Relaxed crystal structures

Si3As2S3 (P-3m1), relaxed in r2SCAN+rVV10:
{"group": "P-3m1", "cell": {"a": 3.534, "c": 15.39}, "sites": [["Si", "1a", 0, 0, 0], ["Si", "2c", 0, 0, 0.3645], ["As", "2d", "1/3", "2/3", 0.2927], ["S", "1b", 0, 0, 0.5], ["S", "2d", "1/3", "2/3", 0.9185]]}

Si3As2S3 (C2), relaxed in r2SCAN+rVV10:
{"group": "C2", "cell": {"a": 11.383, "b": 5.236, "c": 8.542, "beta": 137.06}, "sites": [["Si", "2a", 0, 0, 0], ["Si", "4c", 0.1997, 0.0304, 0.8006], ["As", "4c", 0.0696, 0.2908, 0.8655], ["S", "2b", 0, 0.8001, 0.5], ["S", "4c", 0.293, 0.273, 0.7063]]}

Si3As2S3 (P1), relaxed in r2SCAN+rVV10:
{"group": "P1", "cell": {"a": 33.378, "b": 7.361, "c": 6.14, "alpha": 90, "beta": 93.82, "gamma": 90.17}, "sites": [["Si", "1a", 0, 0.375, 0], ["Si", "1a", 0.0006, 0.8733, -0.0003], ["Si", "1a", 0.0031, 0.1241, 0.4578], ["Si", "1a", 0.0034, 0.6251, 0.4572], ["As", "1a", 0.9637, 0.1223, 0.1267], ["As", "1a", 0.9632, 0.6247, 0.1285], ["As", "1a", 0.9755, 0.3749, 0.6328], ["As", "1a", 0.9754, 0.8738, 0.6337], ["As", "1a", 0.0708, 0.3753, 0.1196], ["As", "1a", 0.0714, 0.8753, 0.1202], ["As", "1a", 0.0727, 0.1256, 0.3933], ["As", "1a", 0.073, 0.6252, 0.393], ["As", "1a", 0.1743, 0.3768, 0.4186], ["As", "1a", 0.1746, 0.8767, 0.4193], ["As", "1a", 0.1734, 0.1262, 0.918], ["As", "1a", 0.1737, 0.6264, 0.9187], ["Si", "1a", 0.2068, 0.3763, 0.7683], ["Si", "1a", 0.207, 0.877, 0.7693], ["Si", "1a", 0.207, 0.1275, 0.2656], ["Si", "1a", 0.2072, 0.627, 0.2666], ["Si", "1a", 0.2774, 0.3767, 0.7922], ["Si", "1a", 0.2777, 0.878, 0.7941], ["Si", "1a", 0.2775, 0.1289, 0.291], ["Si", "1a", 0.2778, 0.6277, 0.2929], ["As", "1a", 0.3106, 0.378, 0.468], ["As", "1a", 0.3102, 0.8798, 0.4679], ["As", "1a", 0.3109, 0.1286, 0.9674], ["As", "1a", 0.3104, 0.6267, 0.9673], ["Si", "1a", 0.4784, 0.1445, 0.6667], ["Si", "1a", 0.431, 0.8662, 0.497], ["Si", "1a", 0.4784, 0.3668, 0.1667], ["Si", "1a", 0.4309, 0.6439, 0.9969], ["S", "1a", 0.4948, 0.8876, 0.538], ["S", "1a", 0.4145, 0.123, 0.6259], ["S", "1a", 0.4948, 0.6242, 0.038], ["S", "1a", 0.4145, 0.3866, 0.1259], ["S", "1a", 0.5032, 0.3687, 0.4997], ["S", "1a", 0.4065, 0.6406, 0.6634], ["S", "1a", 0.5032, 0.1433, 0.9996], ["S", "1a", 0.4065, 0.8688, 0.1635], ["Si", "1a", 0.6634, 0.1466, 0.3822], ["Si", "1a", 0.6156, 0.869, 0.2133], ["Si", "1a", 0.6634, 0.3695, 0.8822], ["Si", "1a", 0.6156, 0.6458, 0.7133], ["S", "1a", 0.6794, 0.8893, 0.2529], ["S", "1a", 0.5995, 0.1261, 0.3425], ["S", "1a", 0.6794, 0.6272, 0.753], ["S", "1a", 0.5995, 0.3882, 0.8424], ["S", "1a", 0.6882, 0.3707, 0.215], ["S", "1a", 0.5907, 0.6449, 0.3805], ["S", "1a", 0.6883, 0.1461, 0.715], ["S", "1a", 0.5907, 0.8692, 0.8805], ["Si", "1a", 0.8481, 0.1489, 0.0992], ["Si", "1a", 0.8005, 0.8709, 0.9291], ["Si", "1a", 0.8479, 0.3711, 0.5985], ["Si", "1a", 0.8005, 0.6485, 0.4291], ["S", "1a", 0.8644, 0.8922, -0.0306], ["S", "1a", 0.7843, 0.1274, 0.0588], ["S", "1a", 0.8644, 0.6287, 0.4706], ["S", "1a", 0.784, 0.391, 0.5566], ["S", "1a", 0.8721, 0.3751, 0.9318], ["S", "1a", 0.7757, 0.6467, 0.0961], ["S", "1a", 0.8727, 0.1471, 0.4328], ["S", "1a", 0.7757, 0.872, 0.5961]]}

Si3As2S3 (Cmc21), relaxed in r2SCAN+rVV10:
{"group": "Cmc2_1", "cell": {"a": 17.667, "b": 6.485, "c": 6.043}, "sites": [["Si", "4a", 0, 0.3524, 0.01], ["Si", "8b", 0.1947, 0.3325, 0.0141], ["As", "8b", 0.1895, 0.3159, 0.4059], ["S", "4a", 0, 0.3454, 0.37], ["S", "8b", 0.0938, 0.8266, 0.3994]]}

Si3As2S3 (Fm-3m), relaxed in r2SCAN+rVV10:
{"group": "Fm-3m", "cell": {"a": 15.747}, "sites": [["Si", "48g", 0.0876, 0.25, 0.25], ["As", "32f", 0.1558, 0.1558, 0.1558], ["S", "48i", 0.5, 0.1758, 0.1758]]}

Si3As2S3 (P-1), relaxed in r2SCAN+rVV10:
{"group": "P-1", "cell": {"a": 9.767, "b": 6.269, "c": 6.906, "alpha": 69.36, "beta": 93.74, "gamma": 107.7}, "sites": [["Si", "2i", -0.0295, 0.1197, 0.1291], ["Si", "2i", 0.7881, 0.5249, 0.1396], ["Si", "2i", 0.6012, 0.9157, 0.1308], ["As", "2i", 0.0068, 0.7384, 0.2426], ["As", "2i", 0.7747, 0.1164, 0.3133], ["S", "2i", 0.5916, 0.5442, 0.2441], ["S", "2i", 0.1739, 0.34, 0.1916], ["S", "2i", 0.3936, 0.9253, 0.2014]]}

Si3As2S3 (P42/mnm), relaxed in r2SCAN+rVV10:
{"group": "P4_2/mnm", "cell": {"a": 11.003, "c": 15.836}, "sites": [["Si", "8h", 0, 0.5, 0.0873], ["Si", "16k", 0.1876, 0.3644, 0.2454], ["As", "16k", 0.1869, 0.5351, 0.1558], ["S", "8i", 0.9739, 0.6476, 0], ["S", "8j", 0.359, 0.359, 0.3108], ["S", "8j", 0.2067, 0.2067, 0.1659]]}

Si3As2S3 (C2), relaxed in r2SCAN:
{"group": "C2", "cell": {"a": 11.436, "b": 5.283, "c": 8.647, "beta": 137.29}, "sites": [["Si", "2a", 0, 0, 0], ["Si", "4c", 0.1996, 0.0312, 0.8019], ["As", "4c", 0.0706, 0.2883, 0.8681], ["S", "2b", 0, 0.8062, 0.5], ["S", "4c", 0.2928, 0.273, 0.7101]]}

Si3As2S3 (P21/c), relaxed in r2SCAN+rVV10:
{"group": "P2_1/c", "cell": {"a": 30.801, "b": 7.458, "c": 6.272, "beta": 93}, "sites": [["Si", "4e", 0.0738, 0.1409, 0.2718], ["Si", "4e", 0.1265, 0.6299, 0.628], ["Si", "4e", 0.222, 0.6346, 0.3301], ["Si", "4e", 0.3175, 0.115, 0.7319], ["Si", "4e", 0.411, 0.1253, 0.3949], ["Si", "4e", 0.4105, 0.6188, 0.391], ["As", "4e", 0.1467, 0.591, 0.2751], ["As", "4e", 0.3346, 0.0983, 0.3694], ["As", "4e", 0.4445, 0.6288, 0.0635], ["As", "4e", 0.4463, 0.1264, 0.0683], ["S", "4e", 0.0462, 0.1438, 0.582], ["S", "4e", 0.0569, 0.6136, 0.6371], ["S", "4e", 0.1431, 0.1225, 0.2779], ["S", "4e", 0.2448, 0.636, 0.6622], ["S", "4e", 0.2471, 0.1144, 0.721], ["S", "4e", 0.3407, 0.6271, 0.3847]]}
